Relaxed structures from a DFT study of Mo on Ta's site in Ta2O5 (C2/c)

They can include metastable forms and reference structures, such as a clean host or a free molecule. Learned potentials proposed many of the starting structures, and made any amorphous part.

A periodic cell (MoO50Ta19, charge -1, net moment 2 μB), relaxed in DD-RSH-CAM:
70
Lattice="6.4114 -7.3006 0.0282 -7.7548 -2.4335 5.341 -5.068 -7.3006 -5.3974" pbc="T T T"
Ta -0.728 -13.429 -4.134
O -5.434 -6.742 -4.058
Ta -3.625 -10.982 -3.952
Mo -3.573 -6.043 -3.903
O -1.785 -14.947 -3.367
O -1.796 -10.065 -3.374
O 2.105 -11.907 -2.768
O -4.277 -9.496 -2.804
O -0.809 -12.416 -2.59
O -7.203 -9.988 -2.622
O -0.8 -7.548 -2.598
O -3.297 -11.849 -2.026
O 3.128 -9.403 -2.005
O -3.27 -6.982 -2.014
Ta -1.451 -10.964 -1.467
Ta -7.852 -8.508 -1.48
Ta -1.454 -6.076 -1.455
O -6.075 -12.737 -1.358
O -6.072 -7.855 -1.374
O 0.322 -10.28 -1.342
Ta -4.286 -8.506 -1.279
O 0.335 -5.429 -1.338
Ta -4.303 -13.413 -1.244
Ta 2.104 -10.936 -1.243
Ta 2.115 -6.071 -1.226
O -2.432 -14.265 -0.687
O -8.855 -11.848 -0.722
O -2.461 -9.401 -0.689
O 3.953 -6.969 -0.657
O -2.461 -4.537 -0.69
O -4.9 -14.884 -0.147
O -4.94 -9.979 -0.12
O 1.475 -7.564 -0.102
O -4.943 -5.11 -0.118
O 1.46 -2.698 -0.096
O -7.895 -14.348 0.065
O -1.47 -11.902 0.095
O -7.865 -9.479 0.06
O -1.468 -7.045 0.092
O -1.477 -2.18 0.088
O -10.326 -10.115 0.589
O -3.957 -12.496 0.664
O -3.955 -7.624 0.657
O 2.431 -5.194 0.67
O -3.955 -2.764 0.662
Ta -8.562 -10.952 1.196
Ta -2.126 -8.528 1.226
Ta -8.525 -6.083 1.21
Ta -2.128 -3.66 1.233
O -6.753 -11.604 1.299
O -0.339 -9.175 1.34
O -6.741 -6.735 1.314
O -0.348 -4.313 1.333
Ta -4.982 -10.956 1.414
Ta -4.967 -6.077 1.43
Ta 1.444 -8.519 1.454
O -3.131 -10.057 2.001
O -9.48 -7.6 1.983
O -3.12 -5.196 1.996
O -5.613 -9.487 2.571
O 0.803 -7.049 2.576
O -5.595 -4.625 2.588
O -8.542 -5.099 2.749
O -2.142 -7.549 2.767
O -4.622 -6.98 3.337
O -4.625 -2.105 3.338
Ta -2.796 -10.94 3.917
Ta -2.792 -6.081 3.928
O -1.015 -10.284 4.018
Ta -5.65 -3.62 4.139

A periodic cell (MoO50Ta19, charge -2, net moment 3 μB), relaxed in DD-RSH-CAM:
70
Lattice="6.4114 -7.3006 0.0282 -7.7548 -2.4335 5.341 -5.068 -7.3006 -5.3974" pbc="T T T"
Ta -0.717 -13.436 -4.148
O -5.465 -6.785 -4.076
Ta -3.628 -10.993 -3.934
Mo -3.559 -6.096 -3.857
O -1.787 -14.949 -3.366
O -1.789 -10.064 -3.383
O -4.275 -9.477 -2.81
O 2.108 -11.872 -2.747
O -0.792 -12.422 -2.592
O -7.196 -9.984 -2.623
O -0.812 -7.545 -2.607
O -3.277 -11.819 -2.05
O 3.137 -9.385 -2.003
O -3.271 -6.986 -1.917
Ta -1.468 -10.987 -1.48
Ta -7.858 -8.502 -1.478
Ta -1.474 -6.077 -1.451
O -6.101 -12.682 -1.398
O -6.075 -7.853 -1.368
O 0.305 -10.271 -1.346
Ta -4.294 -8.515 -1.266
O 0.328 -5.436 -1.336
Ta -4.356 -13.461 -1.213
Ta 2.086 -10.924 -1.244
Ta 2.104 -6.067 -1.226
O -2.421 -14.266 -0.682
O -8.845 -11.857 -0.735
O -2.461 -9.404 -0.679
O 3.95 -6.967 -0.665
O -2.458 -4.532 -0.683
O -4.946 -14.833 -0.208
O -4.941 -9.979 -0.108
O 1.48 -7.572 -0.111
O -4.948 -5.106 -0.111
O 1.461 -2.701 -0.093
O -7.891 -14.347 0.059
O -1.464 -11.903 0.097
O -7.844 -9.482 0.057
O -1.449 -7.042 0.106
O -1.475 -2.178 0.086
O -10.279 -10.154 0.55
O -3.951 -12.49 0.662
O -3.955 -7.629 0.673
O 2.416 -5.191 0.655
O -3.948 -2.756 0.679
Ta -8.56 -10.957 1.188
Ta -2.117 -8.532 1.217
Ta -8.525 -6.085 1.21
Ta -2.136 -3.653 1.233
O -6.742 -11.614 1.295
O -0.337 -9.182 1.345
O -6.741 -6.739 1.319
O -0.351 -4.304 1.327
Ta -4.982 -10.964 1.425
Ta -4.968 -6.078 1.43
Ta 1.444 -8.503 1.464
O -3.125 -10.056 2.004
O -9.458 -7.589 2
O -3.121 -5.199 1.989
O 0.804 -7.035 2.549
O -5.617 -9.486 2.568
O -5.588 -4.629 2.584
O -8.535 -5.093 2.749
O -2.139 -7.554 2.764
O -4.629 -6.983 3.334
O -4.62 -2.104 3.338
Ta -2.794 -10.936 3.914
Ta -2.781 -6.079 3.918
O -1.01 -10.283 4.015
Ta -5.65 -3.632 4.147

A periodic cell (MoO50Ta19, charge -3, net moment 2 μB), relaxed in DD-RSH-CAM:
70
Lattice="6.4114 -7.3006 0.0282 -7.7548 -2.4335 5.341 -5.068 -7.3006 -5.3974" pbc="T T T"
Ta -0.679 -13.452 -4.159
O -5.427 -6.773 -4.03
Ta -3.637 -11.008 -3.932
Mo -3.476 -6.105 -3.768
O -1.778 -14.949 -3.366
O -1.795 -10.07 -3.396
O -4.304 -9.511 -2.821
O 2.141 -11.874 -2.713
O -0.789 -12.416 -2.61
O -7.198 -9.985 -2.637
O -0.834 -7.557 -2.632
O -3.274 -11.826 -2.06
O 3.143 -9.386 -1.986
O -3.343 -7.054 -1.845
Ta -1.594 -6.05 -1.588
Ta -1.473 -10.979 -1.513
Ta -7.879 -8.502 -1.486
O -6.096 -12.701 -1.383
O 0.295 -10.25 -1.367
O -6.104 -7.854 -1.37
O 0.32 -5.442 -1.368
Ta -4.347 -8.564 -1.262
Ta -4.351 -13.474 -1.169
Ta 2.073 -10.907 -1.224
Ta 2.039 -6.037 -1.211
O -2.402 -14.251 -0.704
O -8.841 -11.868 -0.734
O -2.485 -9.438 -0.681
O -2.481 -4.51 -0.681
O 3.978 -6.968 -0.643
O -4.91 -14.836 -0.145
O -4.978 -9.999 -0.096
O 1.476 -7.566 -0.099
O -4.958 -5.089 -0.099
O 1.454 -2.71 -0.095
O -7.839 -9.496 0.048
O -7.878 -14.351 0.063
O -1.427 -11.893 0.069
O -1.496 -7.064 0.084
O -1.469 -2.173 0.075
O -10.271 -10.163 0.556
O -3.93 -12.466 0.656
O -3.999 -7.646 0.691
O 2.411 -5.194 0.653
O -3.954 -2.749 0.68
Ta -8.534 -10.973 1.17
Ta -2.082 -8.464 1.15
Ta -8.476 -6.03 1.203
Ta -2.126 -3.641 1.209
O -6.729 -11.627 1.321
O -0.323 -9.195 1.34
O -6.718 -6.733 1.315
O -0.355 -4.325 1.32
Ta -4.946 -6.082 1.438
Ta -4.959 -10.943 1.468
Ta 1.437 -8.498 1.476
O -9.416 -7.541 1.876
O -3.138 -10.061 2.016
O -3.115 -5.197 1.985
O -5.628 -9.491 2.586
O 0.801 -7.048 2.58
O -5.589 -4.621 2.592
O -2.14 -7.555 2.764
O -8.507 -5.073 2.758
O -4.632 -6.969 3.339
O -4.618 -2.105 3.343
Ta -2.786 -10.899 3.899
Ta -2.777 -6.106 3.904
O -0.999 -10.267 4.034
Ta -5.648 -3.644 4.162
